Relaxed structures from a DFT study of interstitial H in amorphous In-Zn oxide (In:Zn = 1:3)

They can include metastable forms and reference structures, such as a clean host or a free molecule. Learned potentials proposed many of the starting structures, and made any amorphous part.

A periodic cell (HIn18O81Zn54, charge -1), relaxed in r2SCAN:
154
Lattice="12.2725 0 0 0 12.2725 0 0 0 12.2725" pbc="T T T"
Zn 2.015 0.512 0.055
O 0.224 9.082 0.112
O 6.934 1.825 0.217
O 9.825 6.438 0.166
Zn 2.319 9.319 0.259
Zn 3.183 3.111 0.427
O 12.217 12.093 0.372
In 9.038 1.616 0.453
O 4.685 6.785 0.615
O 9.373 10.128 0.63
Zn 5.47 4.974 0.712
Zn 9.008 8.129 0.742
In 10.489 4.561 0.807
O 10.929 2.492 0.87
O 0.329 4.598 1.092
O 7.317 5.253 1.368
O 1.914 7.522 1.357
Zn 5.232 11.091 1.44
O 1.978 1.929 1.487
O 3.92 9.61 1.498
Zn 5.724 2.106 1.744
O 4.527 3.647 1.77
Zn 12.24 8.596 1.953
Zn 0.269 2.717 2.131
O 9.031 0.457 2.17
Zn 1.064 5.885 2.31
O 7.056 10.724 2.278
Zn 0.176 11.803 2.318
In 3.819 7.491 2.436
O 4.939 0.41 2.532
Zn 7.151 6.746 2.475
Zn 9.452 10.706 2.489
O 8.585 8.113 2.682
O 9.928 4.694 2.819
Zn 3.078 1.084 2.884
Zn 7.965 4.174 2.928
O 11.444 10.168 2.893
Zn 7.275 0.33 3.054
O 2.807 5.737 3.115
O 11.946 1.173 3.203
O 7.116 2.483 3.159
O 11.983 7.108 3.187
Zn 3.25 10.226 3.225
O 2.025 11.681 3.211
O 5.717 7.53 3.478
Zn 10.1 0.848 3.782
In 9.879 6.73 3.755
In 6.738 9.36 3.765
In 3.747 4.146 3.865
O 2.763 8.471 4.005
O 0.508 3.674 4.224
O 7.933 5.776 4.16
O 3.852 2.118 4.412
Zn 10.873 3.942 4.368
O 9.353 11.327 4.445
O 4.835 10.123 4.512
Zn 1.048 7.825 4.56
O 5.551 4.511 4.817
Zn 4.83 12.067 4.787
O 6.681 0.337 4.924
Zn 0.1 1.774 5.025
In 6.181 2.483 5.083
Zn 1.565 11.408 5.119
O 10.27 2.23 5.158
Zn 6.23 6.301 5.194
In 10.998 10.215 5.207
O 10.254 8.183 5.27
O 10.337 5.339 5.649
Zn 3.835 8.632 5.566
O 0.759 9.557 5.552
O 12.045 12.028 5.567
O 7.495 9.473 5.708
Zn 1.055 4.694 5.847
O 2.972 4.307 5.934
Zn 8.421 4.902 5.932
Zn 7.988 11.439 5.91
O 3.223 12.186 5.932
O 0.985 6.651 6.093
Zn 11.432 6.987 6.327
O 7.686 3.187 6.422
O 5.017 7.336 6.409
In 3.164 2.233 6.56
O 1.071 1.868 6.716
O 7.682 6.48 6.77
Zn 4.014 5.574 6.938
In 8.885 8.282 6.949
Zn 6.019 9.027 6.943
O 5.248 1.843 6.959
In 9.42 2.074 7.043
Zn 0.16 0.144 7.404
O 3.32 9.215 7.429
Zn 1.298 9.374 7.374
O 10.121 10.046 7.385
O 8.312 0.288 7.514
O 5.785 10.908 7.605
O 0.149 4.573 7.714
Zn 10.522 5.097 7.836
In 3.667 11.301 7.766
Zn 6.389 3.131 8.023
O 10.404 7.068 8
Zn 6.327 0.513 8.079
O 5.525 4.816 8.079
O 1.537 11.241 8.141
O 11.002 1.183 8.22
O 9.443 3.671 8.431
Zn 0.948 6.235 8.479
O 7.31 8.538 8.472
O 2.73 2.923 8.586
O 2.911 6.07 8.564
In 0.617 2.721 8.692
In 6.841 6.37 8.701
O 0.682 8.265 8.785
Zn 11.155 9.133 8.789
In 9.661 11.918 9.124
In 3.579 8.009 9.174
Zn 6.489 10.234 9.349
O 4.322 0.102 9.424
O 6.76 1.857 9.522
In 4.204 4.761 9.845
O 11.486 10.984 9.813
O 5.147 6.79 9.908
Zn 3.247 1.7 9.97
Zn 1.113 11.508 10.024
Zn 9.97 2.98 10.117
O 8.421 6.432 10.056
O 8.179 10.739 10.132
H 4.593 3.044 10.212
Zn 8.426 8.576 10.212
O 4.921 9.405 10.151
O 1.264 1.163 10.383
O 12.256 6.137 10.391
Zn 10.369 6.636 10.413
O 11.894 3.269 10.491
O 10.35 8.633 10.526
Zn 0.566 7.951 10.808
O 9.864 1.04 10.854
Zn 4.179 11.003 10.923
Zn 7.107 3.128 10.956
O 2.54 8.005 10.984
Zn 5.678 0.975 11.144
O 6.167 4.742 11.172
Zn 0.715 4.622 11.385
Zn 11.814 1.484 11.548
O 2.701 4.665 11.536
Zn 5.561 7.904 11.493
O 2.365 11.013 11.504
O 8.952 3.699 11.668
Zn 7.975 5.576 11.758
In 11.077 10.463 11.788
O 3.852 1.441 11.853
O 7.35 8.5 11.919
O 5.867 11.428 11.901
Zn 7.576 10.519 12.118
Zn 2.82 6.491 12.174

A periodic cell (HIn18O81Zn54, charge -1), relaxed in HSE06:
154
Lattice="12.2725 0 0 0 12.2725 0 0 0 12.2725" pbc="T T T"
Zn 2.02 0.517 0.03
O 0.22 9.075 0.112
O 6.951 1.82 0.23
O 9.831 6.418 0.152
Zn 2.325 9.315 0.255
Zn 3.2 3.109 0.422
O 12.212 12.085 0.372
In 9.045 1.617 0.466
O 4.688 6.801 0.623
O 9.377 10.144 0.611
Zn 5.476 4.992 0.734
Zn 9.029 8.133 0.713
In 10.487 4.561 0.821
O 10.923 2.5 0.861
O 0.316 4.602 1.087
O 7.314 5.284 1.379
O 1.923 7.526 1.36
Zn 5.259 11.086 1.448
O 1.986 1.923 1.473
O 3.928 9.612 1.509
Zn 5.736 2.11 1.759
O 4.536 3.645 1.771
Zn 12.231 8.598 1.956
Zn 0.274 2.707 2.117
O 9.024 0.46 2.174
Zn 1.072 5.883 2.308
O 7.065 10.708 2.329
Zn 0.171 11.803 2.321
In 3.816 7.49 2.437
O 4.95 0.407 2.537
Zn 7.184 6.788 2.483
Zn 9.422 10.686 2.489
O 8.65 8.096 2.649
O 9.92 4.698 2.819
Zn 3.082 1.079 2.876
Zn 7.943 4.199 2.93
O 11.436 10.168 2.891
Zn 7.279 0.33 3.074
O 2.829 5.72 3.093
O 11.941 1.176 3.199
O 7.116 2.493 3.177
O 11.991 7.104 3.185
Zn 3.242 10.215 3.225
O 2.028 11.677 3.217
O 5.721 7.551 3.47
In 9.89 6.725 3.746
Zn 10.107 0.828 3.791
In 6.677 9.383 3.805
In 3.764 4.146 3.87
O 2.765 8.457 4.004
O 0.489 3.681 4.228
O 7.938 5.796 4.163
O 3.843 2.123 4.408
Zn 10.855 3.935 4.373
O 4.805 10.137 4.543
O 9.359 11.319 4.452
Zn 1.045 7.824 4.567
O 5.561 4.509 4.813
Zn 4.829 12.087 4.806
O 6.683 0.344 4.942
Zn 0.08 1.784 5.021
In 6.194 2.491 5.093
Zn 1.556 11.413 5.119
O 10.253 2.222 5.168
Zn 6.223 6.309 5.187
In 10.998 10.202 5.202
O 10.255 8.17 5.253
Zn 3.809 8.628 5.58
O 0.758 9.556 5.555
O 12.034 12.016 5.556
O 10.328 5.329 5.654
O 7.494 9.47 5.705
Zn 1.064 4.696 5.844
O 2.983 4.303 5.93
Zn 8.41 4.913 5.933
Zn 8.006 11.44 5.918
O 3.216 12.195 5.949
O 0.976 6.651 6.096
Zn 11.42 6.978 6.325
O 7.686 3.189 6.432
O 5.011 7.346 6.403
In 3.152 2.227 6.544
O 1.055 1.865 6.703
O 7.672 6.493 6.766
O 5.243 1.852 6.944
In 8.891 8.27 6.929
Zn 6.029 9.022 6.945
In 9.416 2.074 7.048
Zn 4.012 5.563 6.962
O 10.126 10.011 7.348
Zn 0.146 0.144 7.389
Zn 1.297 9.378 7.383
O 8.319 0.293 7.529
O 3.318 9.212 7.454
O 5.774 10.907 7.602
O 0.165 4.572 7.716
Zn 10.537 5.081 7.821
In 3.657 11.295 7.764
Zn 6.364 3.133 8.024
O 10.39 7.053 7.992
Zn 6.32 0.52 8.066
O 5.538 4.835 8.092
O 1.529 11.244 8.138
O 10.991 1.174 8.222
O 9.461 3.657 8.429
Zn 0.954 6.238 8.489
O 7.321 8.536 8.463
O 2.71 2.867 8.551
O 2.924 6.076 8.585
In 0.619 2.72 8.674
In 6.852 6.379 8.694
O 0.656 8.272 8.781
Zn 11.129 9.134 8.791
In 3.592 8.007 9.185
In 9.653 11.953 9.155
Zn 6.484 10.226 9.333
O 4.313 0.081 9.411
O 6.733 1.86 9.53
O 11.457 10.989 9.825
Zn 3.24 1.68 9.949
In 4.24 4.797 9.877
O 5.166 6.8 9.906
O 8.413 6.421 10.048
Zn 1.101 11.505 10.02
Zn 9.984 2.994 10.128
O 8.175 10.75 10.104
H 4.571 3.08 10.173
Zn 8.428 8.562 10.194
O 4.923 9.402 10.155
O 1.256 1.151 10.396
O 12.262 6.136 10.391
Zn 10.371 6.637 10.418
O 11.912 3.261 10.47
O 10.343 8.628 10.531
Zn 0.57 7.952 10.799
O 9.85 1.05 10.866
Zn 4.183 11.005 10.918
Zn 7.109 3.123 10.974
O 2.543 8.004 10.976
Zn 5.689 0.97 11.157
O 6.165 4.737 11.193
Zn 0.719 4.619 11.383
Zn 11.807 1.476 11.54
O 2.709 4.675 11.542
Zn 5.567 7.914 11.499
O 2.367 11.006 11.499
O 8.954 3.698 11.676
O 3.863 1.45 11.827
Zn 7.98 5.567 11.758
In 11.09 10.461 11.797
O 7.364 8.501 11.901
O 5.875 11.421 11.906
Zn 7.595 10.517 12.066
Zn 2.83 6.5 12.179

A periodic cell (HIn18O81Zn54, charge -1), relaxed in r2SCAN:
154
Lattice="12.2725 0 0 0 12.2725 0 0 0 12.2725" pbc="T T T"
Zn 2.066 0.512 0.072
O 6.94 2.072 0.148
O 0.254 9.089 0.148
O 9.931 6.514 0.282
Zn 2.344 9.302 0.286
In 9.008 1.77 0.442
Zn 3.181 3.137 0.443
Zn 5.479 4.893 0.395
O 0.008 12.092 0.375
O 4.755 6.729 0.592
O 9.399 10.18 0.652
Zn 9.029 8.185 0.77
O 10.984 2.476 0.914
In 10.613 4.582 0.852
O 0.431 4.575 1.134
O 7.267 5.244 1.233
O 2.003 7.471 1.288
O 2.042 1.899 1.508
O 3.97 9.59 1.492
Zn 5.265 11.07 1.453
Zn 5.746 2.256 1.701
O 4.509 3.758 1.748
Zn 12.132 8.647 1.964
O 8.957 0.55 2.148
Zn 0.327 2.669 2.171
Zn 1.109 5.947 2.282
O 7.091 10.722 2.295
Zn 0.218 11.816 2.329
O 5.052 0.504 2.358
Zn 7.101 6.716 2.389
In 3.848 7.458 2.419
Zn 9.412 10.823 2.49
O 8.532 8.092 2.685
O 9.94 4.7 2.823
Zn 3.207 1.048 2.901
Zn 7.977 4.2 2.867
O 11.419 10.222 2.902
Zn 7.16 0.37 2.999
O 7.114 2.539 3.144
O 11.96 1.151 3.238
O 2.776 5.794 3.233
O 11.981 7.134 3.151
Zn 3.319 10.24 3.219
O 2.084 11.685 3.206
O 5.727 7.516 3.455
Zn 10.077 0.919 3.725
In 9.865 6.742 3.735
In 3.746 4.153 3.839
In 6.8 9.32 3.752
O 2.771 8.499 3.962
O 7.922 5.769 4.109
O 0.509 3.606 4.288
O 3.889 2.132 4.406
Zn 10.884 3.938 4.367
Zn 1.068 7.83 4.518
O 4.88 10.101 4.517
O 9.373 11.394 4.459
O 5.539 4.516 4.813
O 6.702 0.358 4.921
Zn 0.104 1.751 5.101
In 6.19 2.501 5.063
Zn 1.591 11.39 5.1
Zn 4.957 11.936 5.136
O 10.29 2.23 5.166
Zn 6.23 6.289 5.174
O 10.237 8.205 5.242
In 10.999 10.257 5.208
Zn 3.826 8.618 5.534
O 0.75 9.553 5.529
O 10.352 5.352 5.635
O 12.112 12.051 5.605
O 7.519 9.491 5.706
Zn 1.046 4.718 5.839
O 2.94 4.292 5.921
Zn 8.431 4.903 5.886
Zn 8.017 11.466 5.927
O 3.227 12.168 5.968
O 0.973 6.674 6.065
Zn 11.431 7.056 6.301
O 7.714 3.194 6.415
O 5.016 7.346 6.362
In 3.211 2.26 6.552
O 7.672 6.455 6.76
O 5.253 1.847 6.935
O 1.159 1.854 6.857
Zn 3.924 5.651 6.853
In 8.878 8.274 6.949
Zn 6.035 8.998 6.915
In 9.416 2.04 7.03
O 3.294 9.136 7.421
Zn 1.272 9.294 7.351
O 10.116 10.052 7.362
Zn 0.167 0.115 7.469
O 5.746 10.91 7.537
O 8.248 0.31 7.568
O 0.236 4.579 7.74
Zn 10.613 5.119 7.761
In 3.593 11.199 7.777
Zn 6.324 3.201 7.989
O 5.28 4.84 7.989
O 10.397 7.062 7.982
Zn 6.24 0.526 8.156
O 10.97 1.127 8.197
O 1.488 11.149 8.159
O 9.681 3.625 8.424
O 2.854 6.137 8.542
Zn 0.903 6.287 8.511
O 7.3 8.509 8.457
In 6.863 6.258 8.708
In 0.702 2.748 8.755
O 2.908 3.021 8.753
O 0.612 8.276 8.803
Zn 11.129 9.195 8.804
H 8.375 4.063 9.004
In 3.688 7.963 9.181
In 9.648 11.961 9.162
O 7.433 4.26 9.309
Zn 6.516 10.239 9.273
O 4.219 12.236 9.411
O 6.364 1.813 9.613
In 4.029 4.694 9.718
O 11.48 11.022 9.838
Zn 3.231 1.544 9.936
O 5.214 6.658 10
O 5 9.356 10.138
O 8.172 10.749 10.121
Zn 1.134 11.461 10.05
Zn 10.052 3.012 10.193
O 8.43 6.572 10.184
Zn 8.415 8.611 10.233
O 1.261 1.132 10.316
O 12.256 6.162 10.437
O 11.976 3.258 10.54
Zn 10.394 6.707 10.481
O 10.36 8.691 10.551
Zn 0.607 7.977 10.818
O 9.861 1.091 10.878
Zn 6.56 3.395 10.885
Zn 4.217 10.928 10.933
O 2.58 8.033 10.952
Zn 5.716 0.962 11.265
Zn 0.731 4.652 11.413
O 2.699 4.651 11.469
Zn 5.643 7.886 11.507
O 2.405 11.013 11.537
Zn 11.832 1.472 11.594
O 9.125 3.826 11.735
O 3.86 1.544 11.768
Zn 8.184 5.582 11.807
In 11.104 10.476 11.807
O 5.883 11.423 11.911
O 7.37 8.563 11.98
Zn 2.91 6.488 12.1
Zn 7.609 10.556 12.121

A periodic cell (HIn18O81Zn54, charge -1), relaxed in HSE06:
154
Lattice="12.2725 0 0 0 12.2725 0 0 0 12.2725" pbc="T T T"
Zn 2.076 0.517 0.049
O 6.96 2.078 0.143
O 0.251 9.089 0.147
O 9.932 6.513 0.295
Zn 2.352 9.303 0.28
In 9.016 1.779 0.447
Zn 3.194 3.131 0.438
Zn 5.458 4.909 0.408
O 0.01 12.089 0.367
O 4.758 6.755 0.597
O 9.402 10.196 0.637
Zn 9.02 8.199 0.761
O 10.982 2.481 0.911
In 10.608 4.584 0.871
O 0.412 4.584 1.134
O 7.254 5.249 1.228
O 2.011 7.477 1.284
O 2.047 1.893 1.498
O 3.976 9.599 1.503
Zn 5.298 11.063 1.455
Zn 5.761 2.263 1.698
O 4.511 3.753 1.751
Zn 12.116 8.658 1.965
O 8.944 0.564 2.149
Zn 0.33 2.653 2.159
O 5.068 0.506 2.344
Zn 1.111 5.957 2.273
O 7.102 10.71 2.339
Zn 0.221 11.822 2.33
Zn 7.101 6.722 2.39
In 3.841 7.463 2.417
Zn 9.387 10.83 2.484
O 8.536 8.079 2.674
O 9.929 4.705 2.829
Zn 3.222 1.042 2.897
Zn 7.956 4.214 2.868
O 11.41 10.231 2.897
Zn 7.148 0.37 3.015
O 11.976 7.137 3.142
O 11.954 1.153 3.238
O 7.108 2.545 3.158
O 2.794 5.779 3.202
Zn 3.326 10.232 3.228
O 2.094 11.681 3.214
O 5.719 7.52 3.448
Zn 10.078 0.91 3.731
In 9.858 6.739 3.727
In 3.759 4.158 3.84
In 6.782 9.308 3.767
O 2.767 8.488 3.961
O 7.918 5.778 4.112
O 0.49 3.602 4.315
O 3.873 2.146 4.402
Zn 10.868 3.932 4.377
Zn 1.055 7.837 4.52
O 4.876 10.087 4.538
O 9.385 11.391 4.465
O 5.542 4.507 4.813
O 6.704 0.361 4.94
Zn 0.084 1.754 5.11
In 6.188 2.498 5.066
Zn 1.59 11.397 5.104
O 10.272 2.224 5.177
Zn 6.218 6.287 5.173
O 10.232 8.194 5.219
In 11 10.253 5.206
Zn 4.987 11.893 5.217
Zn 3.809 8.61 5.54
O 0.741 9.557 5.531
O 10.337 5.342 5.64
O 12.114 12.054 5.605
O 7.524 9.477 5.697
Zn 1.054 4.722 5.846
O 2.948 4.291 5.921
Zn 8.415 4.906 5.89
Zn 8.034 11.46 5.929
O 3.23 12.162 5.988
O 0.96 6.677 6.06
Zn 11.413 7.042 6.29
O 7.707 3.187 6.416
O 5.005 7.345 6.358
In 3.209 2.261 6.534
O 7.659 6.457 6.767
O 1.169 1.861 6.885
O 5.239 1.855 6.919
Zn 3.921 5.641 6.882
In 8.886 8.256 6.933
Zn 6.048 8.98 6.906
In 9.401 2.032 7.033
O 10.126 10.014 7.323
O 3.287 9.13 7.438
Zn 1.269 9.296 7.356
Zn 0.156 0.127 7.47
O 5.724 10.905 7.509
O 8.239 0.308 7.573
O 0.251 4.586 7.755
Zn 10.623 5.101 7.759
In 3.571 11.185 7.785
Zn 6.317 3.204 7.987
O 5.286 4.845 8.01
O 10.387 7.046 7.968
Zn 6.225 0.53 8.138
O 10.931 1.097 8.187
O 1.476 11.149 8.162
O 9.682 3.61 8.417
O 7.314 8.507 8.445
Zn 0.906 6.298 8.524
O 2.862 6.14 8.565
In 6.876 6.247 8.716
In 0.76 2.779 8.768
O 2.933 3.033 8.763
O 0.591 8.283 8.801
Zn 11.108 9.2 8.807
H 8.379 4.052 8.99
In 3.697 7.961 9.185
Zn 6.511 10.227 9.239
In 9.635 11.99 9.186
O 7.448 4.254 9.304
O 4.222 12.222 9.393
O 6.341 1.809 9.603
In 4.049 4.703 9.741
Zn 3.258 1.54 9.926
O 11.456 11.031 9.853
O 5.228 6.673 9.987
Zn 1.121 11.47 10.05
O 4.998 9.361 10.123
O 8.164 10.763 10.087
Zn 10.067 3.022 10.194
O 8.431 6.565 10.184
Zn 8.415 8.599 10.211
O 1.278 1.137 10.314
O 12.258 6.167 10.448
O 11.995 3.253 10.523
Zn 10.398 6.72 10.514
O 10.35 8.697 10.553
Zn 0.617 7.983 10.812
O 9.851 1.104 10.888
Zn 6.553 3.385 10.867
O 2.587 8.037 10.943
Zn 4.225 10.935 10.925
Zn 5.734 0.961 11.276
Zn 0.729 4.655 11.419
O 2.699 4.659 11.475
Zn 5.645 7.897 11.498
O 2.41 11.01 11.527
Zn 11.827 1.469 11.588
O 9.149 3.832 11.747
O 3.873 1.54 11.76
Zn 8.201 5.576 11.813
In 11.112 10.475 11.812
O 5.893 11.418 11.91
O 7.377 8.571 11.957
Zn 2.923 6.498 12.097
Zn 7.628 10.559 12.061
